Relaxed surfaces of Sn3PtLi4Ag4 (P31m)

Miller indices refer to the conventional cell with roughly a = 8.0 Å, c = 11.3 Å. A slab's termination, or an adsorbate's site, needn't be the most stable one. Unless it was free, the lattice is the bulk crystal's, which may come from another functional.

A (0001) slab (12 Ag, 12 Li, 3 Pt and 9 Sn atoms), relaxed in RPBE with the first 13 atoms held:
36
Lattice="8.1616 0 0 -4.0808 7.0682 0 0 0 24.9931" pbc="T T F"
Pt 2.825 0 11.046
Pt -1.413 2.447 11.046
Pt 2.668 4.621 11.046
Sn 0 0 11.626
Sn 4.081 2.356 11.905
Sn 0 4.712 11.905
Ag 5.577 0 12.931
Ag 1.292 2.238 12.931
Ag -2.788 4.83 12.931
Li 2.842 0 13.846
Li -1.421 2.461 13.846
Li 2.66 4.607 13.846
Li 0 0 14.596
Ag 5.45 0 7.534
Ag 1.356 2.349 7.534
Ag -2.725 4.719 7.534
Sn 2.776 0 8.301
Sn -1.388 2.404 8.301
Sn 2.693 4.664 8.301
Ag 0 0 8.672
Li 4.081 2.356 9.017
Li 0 4.712 9.017
Li 5.478 0 10.204
Li 1.342 2.324 10.204
Li -2.739 4.744 10.204
Ag 4.081 2.356 14.754
Ag 0 4.712 14.754
Sn 5.491 0 15.986
Sn 1.336 2.313 15.986
Sn -2.745 4.755 15.986
Ag 2.763 0 16.587
Ag -1.381 2.392 16.587
Ag 2.7 4.676 16.587
Li 0 0 17.356
Li 4.081 2.356 17.443
Li 0 4.712 17.443

A (0001) slab (12 Ag, 12 Li, 3 Pt and 9 Sn atoms), relaxed in RPBE with the first 18 atoms held:
36
Lattice="8.1616 0 0 -4.0808 7.0682 0 0 0 24.9931" pbc="T T F"
Li 4.081 2.356 6.3
Li 0 4.712 6.3
Li 0 0 6.387
Ag 2.763 0 7.156
Ag -1.381 2.392 7.156
Ag 2.7 4.676 7.156
Sn 5.491 0 7.757
Sn 1.336 2.313 7.757
Sn -2.745 4.755 7.757
Ag 4.081 2.356 8.989
Ag 0 4.712 8.989
Li 0 0 9.147
Li 2.842 0 9.897
Li -1.421 2.461 9.897
Li 2.66 4.607 9.897
Ag 5.577 0 10.813
Ag 1.292 2.238 10.813
Ag -2.788 4.83 10.813
Sn 4.081 2.356 11.993
Sn 0 4.712 11.993
Sn 0 0 12.363
Pt 2.726 0 12.624
Pt -1.363 2.361 12.624
Pt 2.718 4.707 12.624
Li 5.415 0 13.549
Li 1.374 2.379 13.549
Li -2.707 4.689 13.549
Li 4.081 2.356 14.943
Li 0 4.712 14.943
Sn 2.645 0 15.357
Sn -1.323 2.291 15.357
Sn 2.758 4.777 15.357
Ag 5.294 0 16.218
Ag 1.434 2.483 16.218
Ag -2.647 4.585 16.218
Ag 0 0 16.323

A (0001) slab with H added as an adsorbate (12 Ag, 1 H, 12 Li, 3 Pt and 9 Sn atoms), relaxed in RPBE with the first 18 atoms held:
37
Lattice="8.1616 0 0 -4.0808 7.0682 0 0 0 24.9931" pbc="T T F"
Ag 5.45 0 6.284
Ag 1.356 2.349 6.284
Ag -2.725 4.719 6.284
Sn 2.776 0 7.051
Sn -1.388 2.404 7.051
Sn 2.693 4.664 7.051
Ag 0 0 7.422
Li 4.081 2.356 7.767
Li 0 4.712 7.767
Li 5.478 0 8.954
Li 1.342 2.324 8.954
Li -2.739 4.744 8.954
Pt 2.825 0 9.796
Pt -1.413 2.447 9.796
Pt 2.668 4.621 9.796
Sn 0 0 10.376
Sn 4.081 2.356 10.655
Sn 0 4.712 10.655
Ag 5.588 0.04 11.825
Ag 5.385 4.796 11.825
Ag 1.248 2.247 11.875
Li 2.67 4.632 12.489
Li -1.251 7.066 12.487
Li 6.731 2.442 12.838
Li -4.041 7.021 13.392
Ag 0.055 4.783 13.52
Ag 3.999 2.364 13.628
Sn 5.544 0.063 14.716
Sn -2.676 4.7 14.712
Sn 1.219 2.332 14.801
Ag 2.767 0.04 15.239
Ag 2.727 4.667 15.245
Ag -1.342 2.387 15.951
Li 4.099 7.011 16.202
Li 0.019 4.788 16.255
Li 4.245 2.358 16.489
H 5.925 2.358 17.469

A (0001) slab with H added as an adsorbate (12 Ag, 1 H, 12 Li, 3 Pt and 9 Sn atoms), relaxed in RPBE with the first 18 atoms held:
37
Lattice="8.1616 0 0 -4.0808 7.0682 0 0 0 24.9931" pbc="T T F"
Li 4.081 2.356 6.3
Li 0 4.712 6.3
Li 0 0 6.387
Ag 2.763 0 7.156
Ag -1.381 2.392 7.156
Ag 2.7 4.676 7.156
Sn 5.491 0 7.757
Sn 1.336 2.313 7.757
Sn -2.745 4.755 7.757
Ag 4.081 2.356 8.989
Ag 0 4.712 8.989
Li 0 0 9.147
Li 2.842 0 9.897
Li -1.421 2.461 9.897
Li 2.66 4.607 9.897
Ag 5.577 0 10.813
Ag 1.292 2.238 10.813
Ag -2.788 4.83 10.813
Sn 4.072 2.374 12.017
Sn 0.02 4.713 12.017
Sn 4.068 7.045 12.308
Pt 2.719 0 12.555
Pt -1.36 2.355 12.555
Pt 2.714 4.701 12.744
Li 5.401 0.013 13.539
Li -2.69 4.684 13.539
Li 1.373 2.379 13.636
Li 4.033 2.43 14.962
Li 0.088 4.708 14.962
Sn 2.595 0.034 15.263
Sn -1.267 2.264 15.263
Sn 2.825 4.892 15.489
Ag 5.28 0.077 16.209
Ag -2.574 4.611 16.209
Ag 1.468 2.542 16.511
Ag 0.035 0.061 16.848
H 0.799 1.383 17.856

A (0001) slab with S added as an adsorbate (12 Ag, 12 Li, 3 Pt, 1 S and 9 Sn atoms), relaxed in RPBE with the first 18 atoms held:
37
Lattice="8.1616 0 0 -4.0808 7.0682 0 0 0 24.9931" pbc="T T F"
Ag 5.45 0 6.284
Ag 1.356 2.349 6.284
Ag -2.725 4.719 6.284
Sn 2.776 0 7.051
Sn -1.388 2.404 7.051
Sn 2.693 4.664 7.051
Ag 0 0 7.422
Li 4.081 2.356 7.767
Li 0 4.712 7.767
Li 5.478 0 8.954
Li 1.342 2.324 8.954
Li -2.739 4.744 8.954
Pt 2.825 0 9.796
Pt -1.413 2.447 9.796
Pt 2.668 4.621 9.796
Sn 0 0 10.376
Sn 4.081 2.356 10.655
Sn 0 4.712 10.655
Ag 5.613 0 11.796
Ag 1.272 2.272 11.811
Ag 5.352 4.796 11.811
Li 2.841 0 12.507
Li 6.731 2.446 12.591
Li 2.65 4.622 12.591
Li 0.05 0 13.529
Ag 4.034 2.324 13.705
Ag -0.047 4.744 13.705
Sn 5.554 0 14.658
Sn 1.268 2.354 14.705
Sn 5.349 4.714 14.705
Ag 2.754 0 15.178
Ag 6.738 2.405 15.425
Ag 2.658 4.663 15.425
Li 0.589 0 16.856
Li 3.766 1.844 16.873
Li -0.315 5.224 16.873
S 2.704 0 17.805

A (0001) slab with S added as an adsorbate (12 Ag, 12 Li, 3 Pt, 1 S and 9 Sn atoms), relaxed in RPBE with the first 18 atoms held:
37
Lattice="8.1616 0 0 -4.0808 7.0682 0 0 0 24.9931" pbc="T T F"
Ag 5.45 0 6.284
Ag 1.356 2.349 6.284
Ag -2.725 4.719 6.284
Sn 2.776 0 7.051
Sn -1.388 2.404 7.051
Sn 2.693 4.664 7.051
Ag 0 0 7.422
Li 4.081 2.356 7.767
Li 0 4.712 7.767
Li 5.478 0 8.954
Li 1.342 2.324 8.954
Li -2.739 4.744 8.954
Pt 2.825 0 9.796
Pt -1.413 2.447 9.796
Pt 2.668 4.621 9.796
Sn 0 0 10.376
Sn 4.081 2.356 10.655
Sn 0 4.712 10.655
Ag 5.561 0 11.647
Ag 1.316 2.259 11.907
Ag -2.765 4.809 11.907
Li 6.729 2.367 12.517
Li 2.648 4.701 12.517
Li 2.828 0 12.694
Ag 4.011 2.465 13.642
Ag -0.07 4.603 13.642
Li 0.039 0 13.792
Sn 5.381 0 14.432
Sn 1.329 2.318 14.854
Sn 5.41 4.75 14.854
Ag 6.736 2.326 15.282
Ag 2.655 4.742 15.282
Ag 2.674 0 15.629
Li 4.078 2.099 16.677
Li -0.003 4.969 16.677
Li 6.257 0 17.17
S 4.06 0 17.816

A (0001) slab with S added as an adsorbate (12 Ag, 12 Li, 3 Pt, 1 S and 9 Sn atoms), relaxed in RPBE with the first 18 atoms held:
37
Lattice="8.1616 0 0 -4.0808 7.0682 0 0 0 24.9931" pbc="T T F"
Ag 5.45 0 6.284
Ag 1.356 2.349 6.284
Ag -2.725 4.719 6.284
Sn 2.776 0 7.051
Sn -1.388 2.404 7.051
Sn 2.693 4.664 7.051
Ag 0 0 7.422
Li 4.081 2.356 7.767
Li 0 4.712 7.767
Li 5.478 0 8.954
Li 1.342 2.324 8.954
Li -2.739 4.744 8.954
Pt 2.825 0 9.796
Pt -1.413 2.447 9.796
Pt 2.668 4.621 9.796
Sn 0 0 10.376
Sn 4.081 2.356 10.655
Sn 0 4.712 10.655
Ag -2.783 4.82 11.73
Ag 5.574 0.039 11.832
Ag 1.26 2.26 11.832
Li 2.837 0.078 12.49
Li 2.595 4.651 12.49
Li -1.446 2.504 12.655
Li -0.06 0.104 13.442
Ag 4.031 2.495 13.612
Ag -0.096 4.825 13.612
Sn 5.444 0.126 14.742
Sn 1.25 2.417 14.742
Sn -2.814 4.873 14.724
Ag 2.723 0.148 15.237
Ag 2.591 4.784 15.237
Ag -1.39 2.407 15.55
Li -4.076 7.059 16.272
Li 4.109 2.589 16.514
Li -0.216 4.805 16.514
S -2.331 4.038 17.31

A (0001) slab (12 Ag, 12 Li, 3 Pt and 9 Sn atoms), relaxed in RPBE with the first 18 atoms held:
36
Lattice="8.1616 0 0 -4.0808 7.0682 0 0 0 24.9931" pbc="T T F"
Ag 5.45 0 6.284
Ag 1.356 2.349 6.284
Ag -2.725 4.719 6.284
Sn 2.776 0 7.051
Sn -1.388 2.404 7.051
Sn 2.693 4.664 7.051
Ag 0 0 7.422
Li 4.081 2.356 7.767
Li 0 4.712 7.767
Li 5.478 0 8.954
Li 1.342 2.324 8.954
Li -2.739 4.744 8.954
Pt 2.825 0 9.796
Pt -1.413 2.447 9.796
Pt 2.668 4.621 9.796
Sn 0 0 10.376
Sn 4.081 2.356 10.655
Sn 0 4.712 10.655
Ag 5.576 0 11.851
Ag 1.289 2.238 11.856
Ag 5.37 4.831 11.856
Li 2.839 0 12.528
Li 6.737 2.457 12.531
Li 2.657 4.612 12.531
Li 8.159 0 13.408
Ag 4.072 2.359 13.506
Ag -0.009 4.709 13.506
Sn 5.473 0 14.807
Sn 1.332 2.324 14.813
Sn 5.413 4.745 14.813
Ag 2.744 0 15.319
Ag 6.776 2.385 15.324
Ag 2.696 4.684 15.324
Li 8.153 0 16.155
Li 4.072 2.354 16.208
Li -0.009 4.714 16.208

A (10-10) slab with H added as an adsorbate (24 Ag, 1 H, 24 Li, 6 Pt and 18 Sn atoms), relaxed in RPBE with the first 36 atoms held:
73
Lattice="8.1616 0 0 0 11.5496 0 0 0 26.3906" pbc="T T F"
Sn 5.439 7.652 5.451
Sn 2.784 0.151 5.646
Li 2.776 5.537 5.862
Sn 0.155 3.879 6.048
Li 8.137 9.575 6.046
Ag 8.105 6.711 6.101
Li 5.261 1.977 6.175
Ag 2.856 8.714 6.167
Li 0.213 1.138 6.294
Ag 5.295 10.427 6.264
Ag 5.613 4.972 6.373
Pt 2.54 2.713 6.484
Li 4.143 6.702 8.145
Ag 6.638 8.443 8.09
Pt 6.894 2.872 8.196
Ag 1.413 10.711 8.174
Ag 3.984 0.746 8.279
Sn 6.814 0.094 8.39
Ag 1.549 4.899 8.402
Sn 1.368 7.76 8.424
Sn 4.137 3.632 8.513
Li 6.979 5.688 8.591
Li 4.031 9.554 8.609
Li 1.368 2.021 8.67
Li 8.085 9.624 10.532
Sn 8.144 3.734 10.642
Sn 5.414 7.729 10.603
Sn 2.625 0.169 10.72
Li 5.367 1.992 10.668
Li 2.747 5.775 10.745
Ag 5.374 10.688 10.834
Li 8.05 0.973 10.858
Ag 5.423 4.864 10.866
Ag 0.04 6.735 10.866
Ag 2.67 8.7 10.937
Pt 2.661 2.923 11.012
Li 4.041 1.042 12.928
Pt 6.694 2.892 12.864
Ag 1.331 4.861 13.018
Ag 4.16 6.754 13.046
Ag 6.786 8.689 12.969
Ag 1.263 10.657 12.989
Sn 6.714 0.149 13.228
Li 1.267 1.983 13.193
Li 6.819 5.74 13.157
Sn 4.049 3.766 13.261
Sn 1.378 7.731 13.314
Li 4.038 9.654 13.309
Sn 2.719 0.132 15.316
Li 5.34 1.969 15.28
Sn 8.127 3.636 15.336
Li 2.842 5.737 15.279
Li 0.06 9.609 15.368
Ag 5.557 4.928 15.532
Sn 5.495 7.783 15.501
Pt 2.699 2.875 15.631
Ag 8.118 0.757 15.666
Li 0.044 6.711 15.697
Ag 2.671 8.605 15.814
Ag 5.421 10.681 15.751
Pt 6.565 2.712 17.393
Ag 1.474 4.964 17.47
Ag 3.965 6.646 17.721
Ag 6.999 8.858 17.724
Li 1.155 2.037 17.785
Sn 4.141 3.767 17.811
Li 4.029 0.903 17.85
Ag 1.403 10.65 17.865
Li 6.816 5.54 17.993
Sn 6.847 0.174 18.205
Li 3.994 9.639 18.156
Sn 1.325 7.667 18.294
H 2.927 11.171 18.765

A (10-10) slab with H added as an adsorbate (24 Ag, 1 H, 24 Li, 6 Pt and 18 Sn atoms), relaxed in RPBE with the first 36 atoms held:
73
Lattice="8.1616 0 0 0 11.5496 0 0 0 26.3906" pbc="T T F"
Sn 5.439 7.652 5.451
Sn 2.784 0.151 5.646
Li 2.776 5.537 5.862
Sn 0.155 3.879 6.048
Li 8.137 9.575 6.046
Ag 8.105 6.711 6.101
Li 5.261 1.977 6.175
Ag 2.856 8.714 6.167
Li 0.213 1.138 6.294
Ag 5.295 10.427 6.264
Ag 5.613 4.972 6.373
Pt 2.54 2.713 6.484
Li 4.143 6.702 8.145
Ag 6.638 8.443 8.09
Pt 6.894 2.872 8.196
Ag 1.413 10.711 8.174
Ag 3.984 0.746 8.279
Sn 6.814 0.094 8.39
Ag 1.549 4.899 8.402
Sn 1.368 7.76 8.424
Sn 4.137 3.632 8.513
Li 6.979 5.688 8.591
Li 4.031 9.554 8.609
Li 1.368 2.021 8.67
Li 8.085 9.624 10.532
Sn 8.144 3.734 10.642
Sn 5.414 7.729 10.603
Sn 2.625 0.169 10.72
Li 5.367 1.992 10.668
Li 2.747 5.775 10.745
Ag 5.374 10.688 10.834
Li 8.05 0.973 10.858
Ag 5.423 4.864 10.866
Ag 0.04 6.735 10.866
Ag 2.67 8.7 10.937
Pt 2.661 2.923 11.012
Pt 6.709 2.912 12.856
Ag 6.735 8.712 12.948
Ag 1.375 4.869 12.981
Ag 4.108 6.739 13.049
Ag 1.289 10.681 13.043
Li 3.968 1.007 13.056
Li 6.825 5.769 13.136
Sn 6.708 0.175 13.184
Li 1.26 1.985 13.177
Sn 4.073 3.759 13.273
Sn 1.307 7.721 13.276
Li 3.993 9.633 13.334
Li 5.454 2.079 15.309
Sn 8.155 3.663 15.287
Li 2.801 5.643 15.335
Li 8.099 9.603 15.267
Sn 2.723 0.067 15.505
Ag 5.646 5.007 15.537
Sn 5.416 7.83 15.468
Ag 8.081 0.827 15.62
Pt 2.689 2.824 15.585
Ag 5.482 10.751 15.672
Li 0.015 6.72 15.773
Ag 2.516 8.454 15.758
Li 4.257 1.097 17.643
Pt 6.729 2.859 17.6
Ag 1.417 4.901 17.639
Ag 1.19 10.45 17.629
Sn 4.172 3.8 17.703
Ag 3.947 6.638 17.712
Ag 6.943 8.747 17.711
Li 1.159 2.045 17.779
Li 4.024 9.537 17.81
Sn 6.829 0.205 18.18
Li 6.829 5.538 18.174
Sn 1.36 7.664 18.396
H 7.976 3.665 18.456

A (10-10) slab with S added as an adsorbate (24 Ag, 24 Li, 6 Pt, 1 S and 18 Sn atoms), relaxed in RPBE with the first 36 atoms held:
73
Lattice="8.1616 0 0 0 11.5496 0 0 0 26.3906" pbc="T T F"
Sn 5.439 7.652 5.451
Sn 2.784 0.151 5.646
Li 2.776 5.537 5.862
Sn 0.155 3.879 6.048
Li 8.137 9.575 6.046
Ag 8.105 6.711 6.101
Li 5.261 1.977 6.175
Ag 2.856 8.714 6.167
Li 0.213 1.138 6.294
Ag 5.295 10.427 6.264
Ag 5.613 4.972 6.373
Pt 2.54 2.713 6.484
Li 4.143 6.702 8.145
Ag 6.638 8.443 8.09
Pt 6.894 2.872 8.196
Ag 1.413 10.711 8.174
Ag 3.984 0.746 8.279
Sn 6.814 0.094 8.39
Ag 1.549 4.899 8.402
Sn 1.368 7.76 8.424
Sn 4.137 3.632 8.513
Li 6.979 5.688 8.591
Li 4.031 9.554 8.609
Li 1.368 2.021 8.67
Li 8.085 9.624 10.532
Sn 8.144 3.734 10.642
Sn 5.414 7.729 10.603
Sn 2.625 0.169 10.72
Li 5.367 1.992 10.668
Li 2.747 5.775 10.745
Ag 5.374 10.688 10.834
Li 8.05 0.973 10.858
Ag 5.423 4.864 10.866
Ag 0.04 6.735 10.866
Ag 2.67 8.7 10.937
Pt 2.661 2.923 11.012
Pt 6.741 2.944 12.891
Ag 6.752 8.699 12.956
Li 3.964 0.978 13.05
Ag 1.31 4.83 13.051
Ag 4.158 6.751 13.058
Ag 1.3 10.671 13.075
Sn 6.755 0.206 13.227
Li 1.268 1.963 13.216
Sn 4.086 3.77 13.195
Li 6.803 5.776 13.157
Li 3.97 9.582 13.214
Sn 1.34 7.723 13.29
Li 5.363 2.063 15.28
Sn 8.121 3.562 15.333
Li 2.801 5.79 15.253
Li 8.079 9.52 15.317
Ag 5.219 10.634 15.419
Sn 2.585 0.252 15.527
Pt 2.763 3.014 15.527
Ag 5.497 4.923 15.535
Sn 5.482 7.78 15.518
Li 8.161 6.663 15.663
Ag 2.625 8.612 15.764
Ag 7.733 0.641 15.926
Pt 6.599 2.859 17.473
Ag 1.407 4.973 17.469
Li 1.362 2.065 17.607
Ag 3.85 6.616 17.679
Ag 1.152 10.503 17.676
Li 4.647 0.838 17.803
Sn 4.101 3.743 17.854
Ag 6.775 8.947 17.854
Li 6.748 5.659 18.005
Li 3.882 9.481 18.074
Sn 1.182 7.691 18.263
Sn 7.4 0.794 19
S 5.483 10.706 19.279

A (10-10) slab with S added as an adsorbate (24 Ag, 24 Li, 6 Pt, 1 S and 18 Sn atoms), relaxed in RPBE with the first 36 atoms held:
73
Lattice="8.1616 0 0 0 11.5496 0 0 0 26.3906" pbc="T T F"
Sn 5.439 7.652 5.451
Sn 2.784 0.151 5.646
Li 2.776 5.537 5.862
Sn 0.155 3.879 6.048
Li 8.137 9.575 6.046
Ag 8.105 6.711 6.101
Li 5.261 1.977 6.175
Ag 2.856 8.714 6.167
Li 0.213 1.138 6.294
Ag 5.295 10.427 6.264
Ag 5.613 4.972 6.373
Pt 2.54 2.713 6.484
Li 4.143 6.702 8.145
Ag 6.638 8.443 8.09
Pt 6.894 2.872 8.196
Ag 1.413 10.711 8.174
Ag 3.984 0.746 8.279
Sn 6.814 0.094 8.39
Ag 1.549 4.899 8.402
Sn 1.368 7.76 8.424
Sn 4.137 3.632 8.513
Li 6.979 5.688 8.591
Li 4.031 9.554 8.609
Li 1.368 2.021 8.67
Li 8.085 9.624 10.532
Sn 8.144 3.734 10.642
Sn 5.414 7.729 10.603
Sn 2.625 0.169 10.72
Li 5.367 1.992 10.668
Li 2.747 5.775 10.745
Ag 5.374 10.688 10.834
Li 8.05 0.973 10.858
Ag 5.423 4.864 10.866
Ag 0.04 6.735 10.866
Ag 2.67 8.7 10.937
Pt 2.661 2.923 11.012
Pt 6.72 2.911 12.892
Li 4.012 1.005 12.958
Ag 1.333 4.87 13.045
Ag 4.122 6.723 12.989
Ag 6.776 8.717 12.957
Ag 1.261 10.674 13.004
Li 6.835 5.787 13.079
Sn 6.706 0.164 13.224
Li 1.275 1.983 13.196
Sn 4.043 3.733 13.244
Sn 1.368 7.746 13.318
Li 3.999 9.622 13.293
Li 5.367 1.954 15.273
Li 2.903 5.788 15.302
Li 8.129 9.57 15.34
Sn 2.669 0.153 15.413
Sn 0.043 3.59 15.356
Ag 5.656 4.867 15.371
Sn 5.442 7.715 15.436
Li 0.038 6.671 15.639
Ag 8.067 0.745 15.695
Pt 2.777 2.909 15.654
Ag 5.331 10.632 15.697
Ag 2.641 8.663 15.872
Pt 6.586 2.73 17.386
Ag 1.495 4.965 17.448
Sn 4.247 3.994 17.742
Ag 6.825 8.774 17.693
Li 4.061 1.215 17.804
Ag 3.962 6.857 17.806
Ag 1.107 10.448 17.829
Li 6.809 5.617 17.945
Sn 6.677 0.156 18.15
Li 1.314 1.842 18.077
Sn 1.207 7.621 18.308
Li 3.827 9.969 18.519
S 2.606 0.263 19.307

A (10-10) slab (24 Ag, 24 Li, 6 Pt and 18 Sn atoms), relaxed in RPBE with the first 36 atoms held:
72
Lattice="8.1616 0 0 0 11.5496 0 0 0 26.3906" pbc="T T F"
Sn 5.439 7.652 5.451
Sn 2.784 0.151 5.646
Li 2.776 5.537 5.862
Sn 0.155 3.879 6.048
Li 8.137 9.575 6.046
Ag 8.105 6.711 6.101
Li 5.261 1.977 6.175
Ag 2.856 8.714 6.167
Li 0.213 1.138 6.294
Ag 5.295 10.427 6.264
Ag 5.613 4.972 6.373
Pt 2.54 2.713 6.484
Li 4.143 6.702 8.145
Ag 6.638 8.443 8.09
Pt 6.894 2.872 8.196
Ag 1.413 10.711 8.174
Ag 3.984 0.746 8.279
Sn 6.814 0.094 8.39
Ag 1.549 4.899 8.402
Sn 1.368 7.76 8.424
Sn 4.137 3.632 8.513
Li 6.979 5.688 8.591
Li 4.031 9.554 8.609
Li 1.368 2.021 8.67
Li 8.085 9.624 10.532
Sn 8.144 3.734 10.642
Sn 5.414 7.729 10.603
Sn 2.625 0.169 10.72
Li 5.367 1.992 10.668
Li 2.747 5.775 10.745
Ag 5.374 10.688 10.834
Li 8.05 0.973 10.858
Ag 5.423 4.864 10.866
Ag 0.04 6.735 10.866
Ag 2.67 8.7 10.937
Pt 2.661 2.923 11.012
Pt 6.733 2.922 12.882
Li 3.977 0.977 13.025
Ag 1.349 4.861 13.024
Ag 4.12 6.732 13.025
Ag 6.752 8.709 12.95
Li 6.831 5.772 13.137
Ag 1.295 10.691 13.056
Sn 6.706 0.165 13.167
Li 1.282 1.993 13.215
Sn 4.065 3.735 13.247
Sn 1.334 7.726 13.28
Li 4.005 9.625 13.352
Li 5.443 2.018 15.222
Li 2.897 5.683 15.298
Li 8.114 9.555 15.277
Sn 0.055 3.63 15.368
Sn 2.731 0.094 15.494
Ag 5.632 4.9 15.478
Sn 5.453 7.758 15.457
Ag 8.065 0.746 15.605
Pt 2.807 2.87 15.692
Li 0.068 6.699 15.737
Ag 5.492 10.709 15.705
Ag 2.561 8.446 15.788
Pt 6.622 2.71 17.402
Ag 1.533 4.969 17.516
Li 4.29 1.134 17.594
Ag 1.215 10.424 17.62
Li 1.181 1.97 17.707
Ag 6.939 8.709 17.715
Sn 4.237 3.873 17.831
Ag 4.024 6.705 17.774
Li 4.058 9.564 17.838
Li 6.858 5.527 18.013
Sn 6.867 0.148 18.237
Sn 1.36 7.649 18.423
